Relaxed structures from a DFT study of randomly placed Si vacancies in Hf2Si (I4/mcm); 6.2 per 100 lattice sites, or 19% of the Si sites

They can include metastable forms, forms that only their symmetry keeps from distorting, and reference structures, such as a clean host or a free molecule. Many lattices were held, and may come from another functional. Learned potentials proposed many of the starting structures, and made any amorphous part.

A periodic cell (140 Hf and 57 Si atoms), relaxed in PBEsol with the lattice free:
197
Lattice="-12.8534 -6.4247 5.1955 -6.4279 12.8557 -5.1903 -3.2067 -9.6362 -12.9703" pbc="T T T"
Hf -7.498 -2.147 -15.553
Hf -8.63 0.998 -15.593
Hf -11.798 2.176 -15.582
Hf -10.647 -1.01 -15.549
Si -12.803 0.017 -14.251
Si -9.634 3.178 -14.288
Hf -5.404 -8.615 -13.021
Hf -8.598 -7.388 -12.955
Hf -13.813 -4.218 -12.957
Hf -18.279 -2.217 -12.967
Hf -10.632 1.018 -12.956
Hf -13.827 2.188 -12.962
Hf -7.484 2.157 -12.976
Hf -11.783 4.178 -12.974
Hf -8.655 5.365 -12.993
Hf -10.657 -5.374 -12.926
Hf -7.466 -4.214 -12.946
Hf -11.792 -2.157 -12.925
Hf -14.976 -0.996 -12.943
Hf -8.629 -1.015 -12.94
Si -9.608 -9.615 -11.665
Si -16.052 -3.221 -11.668
Si -9.635 -3.201 -11.604
Hf -8.546 -11.826 -10.372
Hf -11.846 -10.606 -10.368
Hf -13.864 -8.562 -10.368
Hf -7.38 -8.632 -10.357
Hf -4.237 -7.473 -10.366
Hf -17.109 -7.406 -10.368
Hf -10.651 -7.41 -10.376
Hf -15.042 -5.43 -10.373
Hf -8.592 -5.434 -10.358
Hf -18.298 -4.267 -10.394
Hf -11.856 -4.271 -10.362
Hf -5.408 -4.258 -10.405
Hf -20.333 -2.242 -10.402
Hf -17.071 -1.013 -10.379
Hf -15.019 1.008 -10.356
Hf -13.83 4.239 -10.384
Hf -7.485 4.184 -10.389
Hf -10.684 5.372 -10.364
Hf -8.669 7.393 -10.4
Hf -13.835 -2.214 -10.347
Hf -7.402 -2.187 -10.343
Hf -10.66 -0.975 -10.335
Hf -8.63 1.016 -10.322
Hf -11.815 2.204 -10.321
Si -12.846 -12.845 -9.071
Si -16.079 -9.615 -9.06
Si -9.617 -9.631 -9.084
Si -19.318 -6.421 -9.078
Si -16.077 -3.242 -9.089
Si -9.644 -3.221 -9.102
Si -19.312 -0.018 -9.098
Si -16.052 3.224 -9.082
Si -6.438 6.411 -9.146
Si -6.396 -6.44 -9.034
Si -12.848 0.003 -9.046
Si -6.422 -0.009 -9.041
Si -9.646 3.224 -9.031
Hf -15.078 -13.878 -7.798
Hf -17.117 -11.857 -7.797
Hf -10.62 -11.847 -7.781
Hf -13.858 -10.628 -7.79
Hf -18.32 -8.596 -7.786
Hf -11.837 -8.582 -7.774
Hf -15.034 -7.413 -7.784
Hf -8.636 -7.437 -7.791
Hf -17.13 -5.438 -7.782
Hf -10.682 -5.418 -7.767
Hf -4.193 -5.393 -7.786
Hf -13.868 -4.278 -7.786
Hf -7.425 -4.213 -7.783
Hf -18.31 -2.245 -7.814
Hf -11.844 -2.228 -7.767
Hf -5.367 -2.225 -7.773
Hf -15.064 -1.023 -7.777
Hf -8.632 -1.024 -7.77
Hf -17.09 1.006 -7.808
Hf -4.211 1 -7.772
Hf -13.842 2.228 -7.776
Hf -7.425 2.215 -7.762
Hf -11.845 4.285 -7.76
Hf -5.428 4.257 -7.823
Hf -8.598 5.445 -7.789
Hf -10.675 7.416 -7.782
Hf -7.427 8.575 -7.806
Hf -10.641 1.016 -7.75
Si -12.868 -12.861 -6.486
Si -16.097 -9.635 -6.528
Si -9.623 -9.643 -6.478
Si -6.402 -6.452 -6.546
Si -16.083 -3.24 -6.493
Si -9.633 -3.228 -6.47
Si -19.304 -0.024 -6.492
Si -12.851 0.003 -6.49
Si -6.421 -0.008 -6.493
Si -16.061 3.219 -6.499
Si -9.627 3.244 -6.49
Si -9.622 9.633 -6.534
Si -12.858 -6.435 -6.42
Si -3.219 -3.227 -6.45
Si -12.836 6.447 -6.427
Hf -15.097 -11.84 -5.214
Hf -11.853 -10.648 -5.195
Hf -13.92 -8.654 -5.191
Hf -17.115 -7.48 -5.184
Hf -10.626 -7.426 -5.176
Hf -15.099 -5.445 -5.173
Hf -8.575 -5.429 -5.194
Hf -18.296 -4.253 -5.165
Hf -5.423 -4.281 -5.195
Hf -11.84 -4.221 -5.165
Hf -13.875 -2.204 -5.19
Hf -7.414 -2.217 -5.176
Hf -17.083 -1.022 -5.217
Hf -10.646 -1.011 -5.168
Hf -4.22 -1.012 -5.176
Hf -15.061 1.015 -5.186
Hf -8.624 1.029 -5.172
Hf -18.273 2.199 -5.227
Hf -11.827 2.22 -5.173
Hf -5.432 2.233 -5.183
Hf -13.861 4.228 -5.177
Hf -7.428 4.293 -5.183
Hf -10.595 5.459 -5.163
Hf -4.263 5.457 -5.202
Hf -8.58 7.49 -5.211
Hf -5.412 8.625 -5.225
Hf -11.78 8.658 -5.184
Hf -7.433 10.63 -5.241
Si -12.868 -6.44 -3.901
Si -16.082 -3.212 -3.89
Si -9.62 -3.22 -3.877
Si -3.217 -3.238 -3.893
Si -12.855 0.006 -3.889
Si -6.422 0.011 -3.887
Si -16.07 3.217 -3.878
Si -9.613 3.248 -3.863
Si -3.232 3.241 -3.88
Si -12.822 6.454 -3.897
Si -6.427 6.474 -3.893
Hf -13.911 -10.667 -2.595
Hf -11.862 -8.648 -2.598
Hf -15.073 -7.484 -2.584
Hf -8.573 -7.425 -2.581
Hf -10.632 -5.429 -2.585
Hf -7.417 -4.252 -2.564
Hf -13.872 -4.219 -2.589
Hf -11.841 -2.193 -2.582
Hf -5.42 -2.205 -2.586
Hf -15.075 -0.988 -2.586
Hf -8.618 -0.994 -2.573
Hf -2.208 -1.011 -2.614
Hf -17.131 1.005 -2.625
Hf -10.645 1.032 -2.588
Hf -4.229 1.024 -2.588
Hf -13.856 2.212 -2.593
Hf -7.406 2.234 -2.587
Hf -18.292 4.209 -2.618
Hf -11.829 4.253 -2.582
Hf -5.434 4.312 -2.593
Hf -15.036 5.431 -2.591
Hf -8.567 5.477 -2.571
Hf -10.605 7.477 -2.573
Hf -13.826 8.656 -2.573
Si -12.861 -6.429 -1.3
Si -16.088 -3.189 -1.292
Si -9.627 -3.201 -1.29
Si -12.86 0.024 -1.277
Si -6.417 0.023 -1.268
Si -16.079 3.217 -1.337
Si -3.235 3.241 -1.328
Si -9.613 3.253 -1.328
Si -12.823 6.447 -1.276
Hf -17.103 5.391 -0.056
Hf -13.864 -8.639 0.001
Hf -10.646 -7.438 -0.022
Hf -15.062 -5.401 -0.012
Hf -8.622 -5.402 0.026
Hf -11.842 -4.216 -0.003
Hf -13.873 -2.183 0.006
Hf -7.412 -2.198 0.011
Hf -10.64 -0.975 0.016
Hf -4.181 -1.015 -0.011
Hf -15.093 1.057 -0.003
Hf -8.623 1.083 0.019
Hf -11.809 2.242 0
Hf -13.88 4.219 -0.015
Si -12.855 -6.425 1.304
Si -9.632 -3.196 1.311
Si -12.861 0.039 1.302
Hf -10.647 -5.413 2.594
Hf -13.873 -4.212 2.587
Hf -11.848 -2.181 2.604
Hf -15.093 -0.954 2.583
Si -12.861 -6.435 3.861

A periodic cell (140 Hf and 57 Si atoms), relaxed in PBEsol with the lattice free:
197
Lattice="-3.2109 -3.2152 -12.968 -3.2173 -16.0616 2.5916 -16.061 3.2081 2.5971" pbc="T T T"
Si -6.421 -6.45 -11.67
Si -3.216 -3.213 -11.722
Si -9.649 -3.217 -11.636
Hf -7.481 -15.023 -10.384
Hf -8.589 -11.833 -10.37
Hf -5.403 -10.677 -10.39
Hf -11.78 -10.648 -10.367
Hf -4.206 -7.506 -10.371
Hf -15.069 -5.416 -10.365
Hf -8.628 -5.44 -10.354
Hf -5.378 -4.239 -10.387
Hf -13.861 -2.154 -10.395
Hf -7.419 -2.221 -10.363
Hf -17.049 -1.008 -10.372
Hf -7.413 -8.671 -10.34
Hf -10.631 -7.484 -10.346
Hf -11.859 -4.202 -10.346
Si -12.849 -12.865 -9.093
Si -16.086 -9.625 -9.068
Si -12.855 -6.425 -9.082
Si -6.392 -6.446 -9.08
Si -16.064 -3.216 -9.067
Si -9.64 -3.208 -9.08
Si -9.639 -16.056 -9.05
Si -9.606 -9.661 -9.037
Hf -13.92 -17.072 -7.786
Hf -7.423 -17.092 -7.794
Hf -11.866 -15.072 -7.773
Hf -18.24 -15.049 -7.788
Hf -5.432 -15.021 -7.79
Hf -15.057 -13.908 -7.794
Hf -8.572 -13.852 -7.772
Hf -21.502 -13.827 -7.786
Hf -17.074 -11.853 -7.779
Hf -10.634 -11.873 -7.776
Hf -4.251 -11.8 -7.77
Hf -13.869 -10.657 -7.786
Hf -7.372 -10.672 -7.77
Hf -20.315 -10.611 -7.786
Hf -5.343 -8.659 -7.797
Hf -18.304 -8.572 -7.776
Hf -11.839 -8.632 -7.77
Hf -15.088 -7.416 -7.768
Hf -8.603 -7.44 -7.773
Hf -17.137 -5.418 -7.773
Hf -10.649 -5.415 -7.775
Hf -4.184 -5.409 -7.797
Hf -13.858 -4.206 -7.772
Hf -7.41 -4.223 -7.781
Hf -18.288 -2.21 -7.794
Hf -11.845 -2.164 -7.777
Hf -5.362 -2.22 -7.796
Hf -15.034 -0.998 -7.777
Hf -8.631 -1.005 -7.785
Si -16.078 -16.063 -6.487
Si -9.627 -16.073 -6.503
Si -12.86 -12.865 -6.482
Si -19.284 -12.843 -6.487
Si -16.089 -9.626 -6.486
Si -9.618 -9.649 -6.502
Si -12.862 -6.422 -6.481
Si -6.383 -6.437 -6.494
Si -16.077 -3.206 -6.487
Si -9.639 -3.203 -6.474
Si -3.199 -3.222 -6.491
Si -6.402 -12.847 -6.449
Hf -5.427 -17.131 -5.231
Hf -20.295 -15.063 -5.226
Hf -13.909 -15.067 -5.193
Hf -7.421 -15.08 -5.189
Hf -17.076 -13.898 -5.191
Hf -10.643 -13.88 -5.192
Hf -4.209 -13.854 -5.197
Hf -15.073 -11.855 -5.194
Hf -8.622 -11.848 -5.179
Hf -11.835 -10.654 -5.185
Hf -18.308 -10.617 -5.201
Hf -5.356 -10.643 -5.178
Hf -13.873 -8.626 -5.185
Hf -7.403 -8.636 -5.194
Hf -4.199 -7.46 -5.186
Hf -17.168 -7.424 -5.195
Hf -10.644 -7.433 -5.175
Hf -15.095 -5.429 -5.189
Hf -8.605 -5.419 -5.208
Hf -18.276 -4.262 -5.197
Hf -11.858 -4.202 -5.189
Hf -5.355 -4.224 -5.182
Hf -13.868 -2.162 -5.167
Hf -7.402 -2.226 -5.212
Hf -4.188 -1.068 -5.174
Hf -17.104 -0.999 -5.205
Hf -10.683 -1 -5.166
Si -9.618 -16.087 -3.887
Si -19.287 -12.865 -3.896
Si -12.862 -12.868 -3.893
Si -6.412 -12.861 -3.888
Si -16.089 -9.625 -3.901
Si -9.624 -9.64 -3.89
Si -12.855 -6.416 -3.882
Si -6.4 -6.411 -3.875
Si -16.086 -3.208 -3.902
Si -9.626 -3.204 -3.924
Si -3.213 -9.633 -3.833
Si -12.861 0 -3.842
Hf -18.254 -15.08 -2.595
Hf -11.849 -15.075 -2.607
Hf -5.386 -15.097 -2.607
Hf -15.062 -13.899 -2.573
Hf -8.621 -13.871 -2.606
Hf -17.072 -11.854 -2.611
Hf -4.205 -11.859 -2.579
Hf -10.65 -11.846 -2.59
Hf -13.868 -10.654 -2.602
Hf -7.427 -10.661 -2.586
Hf -18.285 -8.587 -2.585
Hf -11.836 -8.627 -2.588
Hf -5.415 -8.626 -2.583
Hf -15.077 -7.425 -2.596
Hf -8.632 -7.421 -2.604
Hf -2.225 -7.417 -2.591
Hf -17.122 -5.411 -2.595
Hf -10.635 -5.371 -2.599
Hf -4.215 -5.368 -2.57
Hf -13.861 -4.2 -2.605
Hf -7.452 -4.187 -2.609
Hf -18.271 -2.18 -2.606
Hf -11.788 -2.208 -2.586
Hf -5.407 -2.177 -2.556
Hf -15.095 -0.99 -2.59
Hf -8.587 -1.041 -2.619
Hf -17.102 1.039 -2.614
Hf -2.219 -1.016 -2.544
Si -9.624 -16.088 -1.328
Si -19.29 -12.874 -1.342
Si -12.847 -12.864 -1.276
Si -6.417 -12.882 -1.325
Si -16.088 -9.64 -1.3
Si -9.62 -9.643 -1.282
Si -3.216 -9.625 -1.273
Si -12.843 -6.413 -1.301
Si -6.433 -6.409 -1.326
Si -16.083 -3.202 -1.285
Si -12.855 -0.001 -1.305
Si -3.233 -3.206 -1.245
Hf -13.839 -15.089 0.002
Hf -7.445 -15.069 -0.035
Hf -17.134 -13.858 0.015
Hf -10.616 -13.914 -0.014
Hf -4.271 -13.892 0.014
Hf -15.077 -11.857 -0.011
Hf -8.596 -11.877 0.009
Hf -18.28 -10.707 -0.011
Hf -5.43 -10.682 -0.01
Hf -11.834 -10.648 0.001
Hf -13.875 -8.623 0.005
Hf -7.408 -8.601 0.001
Hf -17.079 -7.436 0.023
Hf -10.62 -7.41 0.009
Hf -4.261 -7.406 -0.002
Hf -15.056 -5.409 -0.024
Hf -8.596 -5.367 -0.002
Hf -2.172 -5.439 0.006
Hf -11.803 -4.217 0.025
Hf -5.444 -4.244 0.017
Hf -13.843 -2.209 -0.009
Hf -7.447 -2.201 0.04
Hf -1.008 -2.226 0.012
Hf -17.119 -0.974 0.005
Hf -10.619 -1.026 0.019
Hf -4.255 -0.998 0.041
Hf -15.08 1.029 0.023
Hf -8.591 1 -0.024
Si -16.067 -3.199 1.239
Si -12.84 -12.873 1.267
Si -16.08 -9.649 1.305
Si -9.612 -9.64 1.298
Si -3.227 -9.625 1.257
Si -12.858 -6.412 1.3
Si -9.624 -3.215 1.34
Si -12.85 0.007 1.284
Hf -5.46 -15.019 2.595
Hf -15.046 -13.851 2.571
Hf -8.613 -13.888 2.625
Hf -10.645 -11.873 2.56
Hf -17.108 -11.849 2.611
Hf -13.855 -10.684 2.572
Hf -7.403 -10.662 2.606
Hf -18.298 -8.654 2.6
Hf -11.848 -8.634 2.589
Hf -15.071 -7.417 2.6
Hf -17.071 -5.353 2.602
Hf -10.641 -5.429 2.61
Hf -13.907 -4.21 2.583
Hf -15.049 -1.047 2.581
Si -19.3 -12.848 3.946
Si -16.066 -9.634 3.887

A periodic cell (140 Hf and 57 Si atoms), relaxed in PBEsol with the lattice free:
197
Lattice="-12.8311 6.4169 0.0053 3.2022 9.6248 13.004 3.2144 9.6281 -13.0095" pbc="T T T"
Si -9.626 16.007 -11.716
Hf 1 8.563 -10.415
Hf -1.013 10.607 -10.415
Hf -4.256 11.829 -10.417
Hf 2.202 11.811 -10.433
Hf -8.582 13.804 -10.434
Hf -2.235 13.862 -10.401
Hf -5.372 14.988 -10.419
Hf -7.385 17.012 -10.435
Si -3.237 9.608 -9.114
Si -0.007 12.833 -9.134
Si -9.604 16.012 -9.13
Si -3.228 16.02 -9.064
Hf 1.019 10.622 -7.852
Hf 2.253 7.384 -7.841
Hf -1.01 8.617 -7.82
Hf -5.449 10.64 -7.792
Hf -8.588 11.765 -7.785
Hf -2.22 11.829 -7.843
Hf -4.284 13.817 -7.79
Hf 2.196 13.844 -7.819
Hf -7.415 14.955 -7.82
Hf -1.008 15.03 -7.816
Hf -5.434 17.019 -7.814
Hf -8.615 18.231 -7.848
Si -9.606 16.023 -6.556
Si -6.421 19.239 -6.56
Si 0.04 6.417 -6.55
Si -3.213 9.62 -6.511
Si 0.007 12.818 -6.516
Si -3.215 16.039 -6.508
Si -6.446 12.812 -6.445
Hf -0.969 10.597 -5.253
Hf -2.125 7.433 -5.219
Hf 1.057 8.594 -5.22
Hf -5.417 8.654 -5.195
Hf -7.484 10.635 -5.151
Hf -10.641 11.826 -5.177
Hf -4.217 11.826 -5.187
Hf 2.225 11.762 -5.229
Hf -2.204 13.842 -5.224
Hf 4.228 13.806 -5.226
Hf -8.647 13.867 -5.178
Hf -5.441 15.055 -5.196
Hf 0.989 15.05 -5.228
Hf -7.45 17.074 -5.241
Hf -1.012 17.103 -5.218
Hf -4.253 18.254 -5.228
Si 0.005 12.816 -3.988
Si -3.171 9.632 -3.942
Si -6.42 12.843 -3.882
Si 3.198 16.02 -3.903
Si -3.212 16.057 -3.942
Si -9.641 9.663 -3.817
Hf -2.157 11.826 -2.652
Hf 0.995 4.3 -2.559
Hf -2.175 5.438 -2.564
Hf -4.172 7.472 -2.615
Hf 2.159 7.477 -2.558
Hf -1.006 8.631 -2.592
Hf -7.391 8.657 -2.59
Hf -5.327 10.647 -2.591
Hf 1.012 10.656 -2.598
Hf -8.633 11.882 -2.554
Hf 2.147 13.798 -2.63
Hf -4.168 13.857 -2.617
Hf -1.015 15.004 -2.646
Hf -7.453 15.074 -2.576
Hf -5.419 17.091 -2.641
Hf 0.967 17.054 -2.608
Hf -2.201 18.199 -2.598
Hf -4.233 20.215 -2.601
Hf -7.426 21.374 -2.615
Hf -8.63 18.219 -2.544
Si 3.183 16.01 -1.371
Si -3.215 3.207 -1.294
Si -6.387 6.442 -1.346
Si -9.617 9.636 -1.289
Si -6.382 12.854 -1.301
Si -6.427 19.229 -1.262
Si -0.017 19.216 -1.256
Si -3.203 22.44 -1.309
Si -0.01 6.461 -1.243
Si 3.18 9.653 -1.247
Hf -1.019 4.224 0.013
Hf -7.413 4.261 -0.041
Hf -10.617 5.414 -0.027
Hf -4.232 5.436 -0.019
Hf -8.557 7.418 -0.003
Hf -2.222 7.493 0.024
Hf -11.819 8.611 0.014
Hf -5.353 8.608 -0.002
Hf 0.965 8.675 0.043
Hf -7.379 10.628 0.011
Hf -1.063 10.649 -0.016
Hf -10.619 11.845 0.028
Hf -4.153 11.847 0.022
Hf 2.121 11.862 0.011
Hf -2.131 13.842 0.009
Hf -8.599 13.869 0.016
Hf 4.169 13.85 -0.016
Hf -5.323 15.049 -0.029
Hf 1.014 15.026 -0.026
Hf -7.405 17.039 0.028
Hf -1.016 16.989 -0.002
Hf 5.349 17.027 -0.04
Hf -4.216 18.17 -0.003
Hf 2.193 18.163 -0.007
Hf -2.229 20.221 -0.004
Hf 4.191 20.236 -0.009
Hf -5.43 21.452 -0.012
Hf 0.983 21.452 0.009
Si -3.198 22.465 1.238
Si -3.232 3.216 1.299
Si -0.01 6.437 1.3
Si -9.601 9.618 1.304
Si 3.196 9.657 1.302
Si -6.379 12.867 1.299
Si -3.169 16.007 1.297
Si -6.413 19.247 1.302
Si -0.019 19.217 1.29
Si -3.205 9.65 1.355
Hf 1.004 4.218 2.589
Hf -2.225 5.433 2.598
Hf -4.276 7.425 2.614
Hf 2.203 7.443 2.619
Hf -7.406 8.565 2.599
Hf -0.986 8.652 2.613
Hf -5.416 10.642 2.612
Hf 0.999 10.718 2.616
Hf -8.594 11.836 2.594
Hf -2.13 11.867 2.599
Hf -4.175 13.869 2.604
Hf 2.16 13.877 2.634
Hf -1.005 14.99 2.602
Hf -7.398 15.067 2.616
Hf -5.327 17.037 2.594
Hf 1.01 17.006 2.603
Hf -2.232 18.201 2.607
Hf -8.642 18.279 2.607
Hf -4.193 20.289 2.567
Hf -7.46 21.453 2.593
Si -6.387 19.25 3.839
Si -0.007 6.425 3.897
Si -9.613 9.618 3.891
Si -3.202 9.643 3.891
Si 3.213 9.655 3.91
Si -6.39 12.861 3.908
Si 3.208 16.019 3.948
Si 0.006 12.861 3.988
Hf -2.207 7.43 5.191
Hf -5.415 8.616 5.192
Hf 1.019 8.619 5.218
Hf -7.42 10.643 5.189
Hf -0.999 10.641 5.218
Hf -10.635 11.828 5.191
Hf -4.192 11.856 5.197
Hf 2.228 11.859 5.241
Hf 4.3 13.828 5.195
Hf -8.604 13.856 5.215
Hf -5.378 15.065 5.232
Hf 0.992 15.061 5.243
Hf -1.068 17.05 5.209
Hf -7.391 17.102 5.205
Hf -4.252 18.24 5.218
Hf -2.201 13.905 5.258
Si -0.006 6.41 6.508
Si -3.213 9.635 6.463
Si -6.409 12.828 6.511
Si 0.004 12.85 6.528
Si -9.605 16.066 6.524
Si -3.227 16.072 6.568
Hf 2.205 7.406 7.801
Hf -1.052 8.613 7.794
Hf -5.389 10.601 7.802
Hf 0.991 10.631 7.819
Hf -8.624 11.772 7.788
Hf -2.199 11.796 7.802
Hf -4.206 13.83 7.82
Hf 2.225 13.885 7.826
Hf -7.404 15.044 7.811
Hf -0.988 15.066 7.83
Hf -5.427 17.123 7.84
Hf -8.585 18.283 7.835
Si -6.422 12.801 9.109
Si 0.001 12.841 9.121
Si -9.621 16.047 9.107
Si -3.204 16.063 9.112
Hf 0.983 8.618 10.384
Hf -1.067 10.617 10.426
Hf -4.223 11.762 10.419
Hf 2.211 11.844 10.408
Hf -8.64 13.81 10.398
Hf -2.216 13.828 10.405
Hf -5.406 15.027 10.394
Hf -7.428 17.053 10.433
Si 3.191 9.609 11.7
